Relaxed structures: Im-3m Na(110) on P212121 BaSiO3(001)

4 cells of Na(110) on 2 of BaSiO3(001), with [1-13] along [110]; the film is strained by +4.0% and −1.0% in the plane and −1.7% along its normal. The learned potential PET-MAD placed the film on the substrate, for up to three pairs of terminations. DFT then relaxed up to 6 Å on each side of the interface, with the rest of the substrate held and the rest of the film rigid, and the same atoms of each slab alone.

The interface (Ba12Na16O36Si12), relaxed in r2SCAN+rVV10:
76
Lattice="4.5694 5.5765 0 -4.5694 5.5765 0 0 0 40.96" pbc="T T F"
O -1.097 2.272 6.512
O -1.097 7.848 6.512
Ba 1.258 3.793 6.803
Ba 1.258 9.37 6.803
O -1.102 5.154 7.299
O 3.467 5.154 7.299
Si -0.798 1.128 7.569
Si -0.798 6.704 7.569
O 0.84 1.173 7.949
O 0.84 6.75 7.949
O -1.443 7.092 9.079
O 3.126 7.092 9.079
Si -3.067 7.233 9.397
Si 1.502 7.233 9.397
O 1.205 3.227 9.586
O 1.205 8.803 9.586
Ba -1.025 4.535 10.253
Ba 3.545 4.535 10.253
O -3.41 6.241 10.602
O 1.159 6.241 10.602
O -1.158 3.43 12.636
O -1.158 9.006 12.636
Ba 1.054 1.756 12.959
Ba 1.054 7.333 12.959
O -1.171 6.024 13.547
O 3.398 6.024 13.547
Si -1.471 4.471 13.81
Si 3.098 4.471 13.81
O -3.093 4.358 14.179
O 1.476 4.358 14.179
O -0.809 4.007 15.268
O -0.809 9.584 15.268
Si 0.814 3.893 15.637
Si 0.814 9.47 15.637
O 1.114 2.341 15.9
O 1.114 7.917 15.9
Ba -1.231 6.609 16.488
Ba 3.339 6.609 16.488
O -3.443 4.935 16.811
O 1.127 4.935 16.811
O -1.092 2.1 18.866
O -1.108 7.676 18.86
Ba 1.253 3.775 19.175
Ba 1.249 9.361 19.175
O -1.09 5.086 19.796
O 3.472 5.091 19.813
Si -0.786 6.643 20.039
Si -0.785 1.071 20.05
O 0.835 1.162 20.417
O 0.839 6.751 20.386
O -1.442 7.101 21.5
O 3.111 7.117 21.504
Si -3.068 7.228 21.879
Si 1.476 7.244 21.855
O 1.217 3.226 22.023
O 1.191 8.816 22.012
Ba -1.006 4.484 22.635
Ba 3.544 4.531 22.639
O -3.384 6.189 23.045
O 1.132 6.222 23.028
Na 0.728 7.049 25.138
Na -3.287 6.305 25.34
Na -1.051 3.177 26.412
Na 2.525 4.195 26.365
Na -0.534 5.694 28.399
Na 0.687 9.448 28.401
Na 1.495 2.411 28.799
Na 2.84 6.542 28.77
Na -1.194 3.184 31.473
Na 2.233 4.578 31.473
Na -3.478 5.972 31.473
Na -0.051 7.366 31.473
Na 1.662 2.491 34.377
Na -0.623 5.279 34.377
Na 2.804 6.673 34.377
Na 0.52 9.461 34.377

The strained slab of Im-3m Na(110) alone (Na16), relaxed in r2SCAN+rVV10:
16
Lattice="4.5694 5.5765 0 -4.5694 5.5765 0 0 0 22.4" pbc="T T F"
Na -1.165 3.202 6.963
Na 2.259 4.602 6.962
Na -3.451 5.991 6.966
Na -0.026 7.391 6.956
Na 1.678 2.51 9.714
Na -0.608 5.298 9.71
Na 2.826 6.684 9.715
Na 0.538 9.469 9.713
Na -1.175 3.198 12.628
Na 2.252 4.592 12.628
Na -3.46 5.987 12.628
Na -0.033 7.381 12.628
Na 1.681 2.505 15.533
Na -0.604 5.293 15.533
Na 2.823 6.688 15.533
Na 0.538 9.476 15.533
